Relaxed structures: Fm-3m KF(100) on Pnma NdBO3(100)

6 cells of KF(100) on 2 of NdBO3(100), with [001] along [010]; the film is strained by +2.0% and −4.5% in the plane and +0.8% along its normal. The learned potential PET-MAD placed the film on the substrate, for up to three pairs of terminations. DFT then relaxed up to 6 Å on each side of the interface, with the rest of the substrate held and the rest of the film rigid, and the same atoms of each slab alone.

The interface (28 B, 42 F, 42 K, 28 Nd and 84 O atoms), relaxed in r2SCAN+rVV10:
224
Lattice="5.0397 0 0 0 16.1515 0 0 0 51.2" pbc="T T F"
B 1.259 1.996 6.741
B 1.259 10.072 6.741
O 1.264 0.639 6.779
O 1.264 8.715 6.779
O 0.088 2.725 6.857
O 2.429 2.726 6.871
O 0.088 10.801 6.857
O 2.429 10.802 6.871
Nd 3.776 0.86 7.614
Nd 3.776 8.936 7.614
Nd 1.258 4.638 7.758
Nd 1.258 12.713 7.758
O 3.781 4.637 8.608
B 3.781 6.014 8.62
O 2.596 6.688 8.554
O 4.965 6.689 8.556
O 3.781 12.713 8.608
B 3.781 14.09 8.62
O 2.596 14.764 8.554
O 4.965 14.764 8.556
B 1.26 2.129 9.627
B 1.26 10.204 9.627
O 0.075 1.45 9.652
O 2.444 1.448 9.659
O 0.075 9.526 9.652
O 2.444 9.524 9.659
O 1.261 3.502 9.77
O 1.261 11.578 9.77
Nd 1.26 7.421 10.516
Nd 1.26 15.497 10.516
Nd 3.78 3.367 10.686
Nd 3.78 11.443 10.686
O 3.781 7.54 11.463
O 3.781 15.616 11.463
O 2.601 5.483 11.557
O 4.958 5.48 11.557
B 3.78 6.183 11.571
O 2.601 13.558 11.557
O 4.958 13.556 11.557
B 3.78 14.259 11.571
B 1.26 1.918 12.614
O 0.076 2.615 12.639
O 2.443 2.615 12.639
B 1.26 9.994 12.614
O 0.076 10.69 12.639
O 2.443 10.69 12.639
O 1.26 0.554 12.711
O 1.26 8.63 12.711
Nd 1.26 4.724 13.514
Nd 1.26 12.8 13.514
Nd 3.78 0.686 13.603
Nd 3.78 8.762 13.603
O 3.78 4.592 14.405
O 3.78 12.668 14.405
B 3.78 5.956 14.502
O 2.596 6.653 14.477
O 4.963 6.653 14.477
B 3.78 14.031 14.502
O 2.596 14.728 14.477
O 4.963 14.728 14.477
O 0.076 1.423 15.486
O 2.443 1.423 15.486
B 1.26 2.12 15.462
O 0.076 9.499 15.486
O 2.443 9.499 15.486
B 1.26 10.196 15.462
O 1.26 3.484 15.559
O 1.26 11.559 15.559
Nd 1.26 7.389 16.361
Nd 1.26 15.465 16.361
Nd 3.78 3.352 16.451
Nd 3.78 11.427 16.451
O 2.596 5.461 17.325
O 4.963 5.461 17.325
B 3.78 6.158 17.349
O 3.78 7.522 17.253
O 2.596 13.537 17.325
O 4.963 13.537 17.325
B 3.78 14.234 17.349
O 3.78 15.597 17.253
B 1.26 1.918 18.31
O 0.076 2.615 18.334
O 2.443 2.615 18.334
B 1.26 9.994 18.31
O 0.076 10.69 18.334
O 2.443 10.69 18.334
O 1.26 0.554 18.406
O 1.26 8.63 18.406
Nd 1.26 4.724 19.209
Nd 1.26 12.8 19.209
Nd 3.78 0.686 19.298
Nd 3.78 8.762 19.298
O 3.78 4.592 20.1
O 3.78 12.668 20.1
B 3.78 5.956 20.197
O 2.596 6.653 20.173
O 4.963 6.653 20.173
B 3.78 14.031 20.197
O 2.596 14.728 20.173
O 4.963 14.728 20.173
O 0.077 1.429 21.19
O 2.443 1.429 21.19
B 1.26 2.125 21.164
O 0.076 9.513 21.205
O 2.444 9.513 21.205
B 1.26 10.208 21.181
O 1.26 3.485 21.255
O 1.26 11.57 21.267
Nd 1.26 15.464 22.017
Nd 1.26 7.392 22.051
Nd 3.78 3.391 22.175
Nd 3.78 11.464 22.195
O 3.78 15.587 22.836
O 3.78 7.505 22.861
O 2.591 5.462 22.981
O 4.968 5.462 22.981
B 3.78 6.137 22.999
O 2.587 13.558 23.011
O 4.972 13.558 23.011
B 3.78 14.224 23.012
B 1.26 1.95 24.008
O 1.26 0.572 24.097
O 0.075 2.617 24.067
O 2.444 2.617 24.067
O 1.26 8.697 24.14
B 1.26 10.076 24.078
O 0.072 10.745 24.106
O 2.448 10.745 24.106
Nd 3.779 0.626 24.802
Nd 3.78 8.714 24.828
Nd 1.26 4.822 25.009
Nd 1.26 12.953 25.014
O 3.78 4.68 25.663
O 2.601 6.738 25.734
O 4.959 6.738 25.734
O 3.78 12.876 25.678
B 3.78 6.033 25.76
B 3.779 14.21 25.931
O 2.599 14.925 25.962
O 4.96 14.925 25.962
K 1.259 1.251 26.923
F 3.779 1.603 26.949
F 1.26 11.658 26.995
F 3.78 9.005 27.145
F 1.26 3.894 27.2
K 1.26 8.14 27.396
K 3.779 11.394 27.698
K 3.78 3.917 28.021
K 1.259 13.803 28.468
K 3.779 15.931 28.719
F 1.259 0.125 29.034
F 3.778 13.492 28.952
F 3.777 5.147 31.004
F 1.257 7.88 31.241
K 1.257 5.201 31.279
K 3.777 7.882 31.257
F 3.777 10.489 31.326
K 1.258 10.615 31.306
F 1.258 13.242 31.322
K 3.777 2.467 31.364
F 1.257 2.637 31.443
K 3.778 13.256 31.392
K 1.258 15.985 31.446
F 3.778 16.022 31.391
K 1.258 2.505 33.988
F 3.777 2.505 33.988
F 1.258 5.197 33.988
K 3.777 5.197 33.988
K 1.258 7.889 33.988
F 3.777 7.889 33.988
F 1.258 10.581 33.988
K 3.777 10.581 33.988
K 1.258 13.273 33.988
F 3.777 13.273 33.988
F 1.258 15.965 33.988
K 3.777 15.965 33.988
F 1.258 2.505 36.646
K 3.777 2.505 36.646
K 1.258 5.197 36.646
F 3.777 5.197 36.646
F 1.258 7.889 36.646
K 3.777 7.889 36.646
K 1.258 10.581 36.646
F 3.777 10.581 36.646
F 1.258 13.273 36.646
K 3.777 13.273 36.646
K 1.258 15.965 36.646
F 3.777 15.965 36.646
K 1.258 2.505 39.305
F 3.777 2.505 39.305
F 1.258 5.197 39.305
K 3.777 5.197 39.305
K 1.258 7.889 39.305
F 3.777 7.889 39.305
F 1.258 10.581 39.305
K 3.777 10.581 39.305
K 1.258 13.273 39.305
F 3.777 13.273 39.305
F 1.258 15.965 39.305
K 3.777 15.965 39.305
F 1.264 2.507 41.974
K 3.785 2.513 41.965
K 1.266 5.205 41.965
F 3.784 5.199 41.974
F 1.264 7.891 41.974
K 3.785 7.897 41.965
K 1.266 10.589 41.965
F 3.784 10.583 41.974
F 1.264 13.275 41.974
K 3.785 13.281 41.965
K 1.266 15.973 41.965
F 3.784 15.967 41.974
K 1.256 2.505 44.626
F 3.776 2.503 44.604
F 1.256 5.195 44.604
K 3.776 5.197 44.626
K 1.256 7.889 44.626
F 3.776 7.886 44.604
F 1.256 10.578 44.604
K 3.776 10.581 44.626
K 1.256 13.273 44.626
F 3.776 13.27 44.604
F 1.256 15.962 44.604
K 3.776 15.965 44.626

The strained slab of Fm-3m KF(100) alone (42 F and 42 K atoms), relaxed in r2SCAN+rVV10:
84
Lattice="5.0397 0 0 0 16.1515 0 0 0 30.24" pbc="T T F"
K 1.262 2.523 7.14
K 3.782 5.215 7.14
K 1.262 7.907 7.14
K 3.782 10.599 7.14
K 1.262 13.291 7.14
K 3.782 15.983 7.14
F 3.782 2.523 7.157
F 1.262 5.215 7.157
F 3.782 7.907 7.157
F 1.262 10.598 7.157
F 3.782 13.29 7.157
F 1.262 15.982 7.157
F 1.262 2.523 9.798
K 3.783 2.523 9.803
K 1.263 5.215 9.803
F 3.782 5.215 9.798
F 1.262 7.907 9.798
K 3.783 7.907 9.803
K 1.263 10.599 9.803
F 3.782 10.599 9.798
F 1.262 13.291 9.798
K 3.783 13.291 9.803
K 1.263 15.983 9.803
F 3.782 15.983 9.798
K 1.263 2.523 12.461
F 3.783 2.523 12.461
F 1.263 5.215 12.461
K 3.783 5.215 12.461
K 1.263 7.907 12.461
F 3.783 7.907 12.461
F 1.263 10.599 12.461
K 3.783 10.599 12.461
K 1.263 13.291 12.461
F 3.783 13.291 12.461
F 1.263 15.982 12.461
K 3.783 15.982 12.461
F 1.263 2.523 15.12
K 3.783 2.523 15.12
K 1.263 5.215 15.12
F 3.783 5.215 15.12
F 1.263 7.907 15.12
K 3.783 7.907 15.12
K 1.263 10.599 15.12
F 3.783 10.599 15.12
F 1.263 13.291 15.12
K 3.783 13.291 15.12
K 1.263 15.982 15.12
F 3.783 15.982 15.12
K 1.263 2.523 17.779
F 3.783 2.523 17.779
F 1.263 5.215 17.779
K 3.783 5.215 17.779
K 1.263 7.907 17.779
F 3.783 7.907 17.779
F 1.263 10.599 17.779
K 3.783 10.599 17.779
K 1.263 13.291 17.779
F 3.783 13.291 17.779
F 1.263 15.982 17.779
K 3.783 15.982 17.779
F 1.269 2.525 20.447
K 3.791 2.531 20.439
K 1.271 5.223 20.439
F 3.789 5.217 20.447
F 1.269 7.909 20.447
K 3.791 7.915 20.439
K 1.271 10.607 20.439
F 3.789 10.601 20.447
F 1.269 13.293 20.447
K 3.791 13.299 20.439
K 1.271 15.991 20.439
F 3.789 15.984 20.447
K 1.262 2.523 23.1
F 3.781 2.521 23.078
F 1.262 5.212 23.078
K 3.782 5.215 23.1
K 1.262 7.907 23.1
F 3.781 7.904 23.078
F 1.262 10.596 23.078
K 3.782 10.599 23.1
K 1.262 13.291 23.1
F 3.781 13.288 23.078
F 1.262 15.98 23.078
K 3.782 15.983 23.1
